Tetragonal CaRhNiGe2 from first principles

CaRhNiGe2 was derived from CaRhNiSi2 (I-4m2; itself a constructed crystal) by replacing Si by Ge.

How was it computed?
We optimised the atoms and lattice with plane-wave r2SCAN, keeping the symmetry. For comparison we relaxed it with the hybrid HSE06, PBEsol and the machine-learned potential SevenNet-l3i5.

Computing times, on virtual CPUs of a shared Intel Xeon server
Method | k-points | One run
r2SCAN | 9×9×9 | 2.9 min on 1 CPU
PBEsol | 9×9×9 | 1.9 min on 1 CPU
r2SCAN (second run) | 9×9×9 | 1.8 min on 1 CPU
HSE06 | 7×7×7 | 1.9 min on 4 CPUs
SevenNet-l3i5 | n/a | under 1 s on 1 CPU
One run is the wall time to compute the 5-atom cell from scratch, at fixed geometry with those k-points, plus any analysis of its bands, orbitals and charges, which differs between methods.

The properties listed below are for a state with no moment on Ni. HSE06 tends to make a metal's bands too wide and its moments too large, so a GGA is often nearer to measurement. The density of states is a broadened average over interpolated bands, and can be 20% or more from the value at the Fermi level itself.

Where are the atoms?
The crystal is tetragonal (I-4m2). Its primitive cell in POSCAR format:
CaRhNiGe2
1.0
-2.8654 0 -2.8654
2.8654 0 -2.8654
-2.8654 -5.2062 0
Ge Ca Ni Rh
2 1 1 1
Direct
0.3746 0.6254 0.2507
0.6254 0.3746 0.7493
0 0 0
0.25 0.25 0.5
0.75 0.75 0.5

What does the calculation predict?
Property | r2SCAN | HSE06 | PBEsol | SevenNet-l3i5
Formation energy (eV/atom) | −0.673 | −0.696 | −0.671 | −0.681
Volume per atom (Å³) | 17.10 | 17.00 | 16.78 | 17.72
Bulk modulus (GPa) | n/a | 106 | 105 | 86
Density of states at E_F (states/eV per atom) | 0.59 | 0.42 | 0.61 | n/a
Shear modulus (GPa) | n/a | n/a | 44 | 30
Debye temperature from elasticity (K) | n/a | n/a | 329 | 274
Highest phonon at Γ (cm⁻¹) | 266 | 266 | 271 | 246

It has no band gap in r2SCAN, and the states at the Fermi level are mainly Ge p, Ni d and Rh d. It has none in HSE06 either.

What is known of its stability?
At 0 K, r2SCAN finds no imaginary vibration at the zone centre.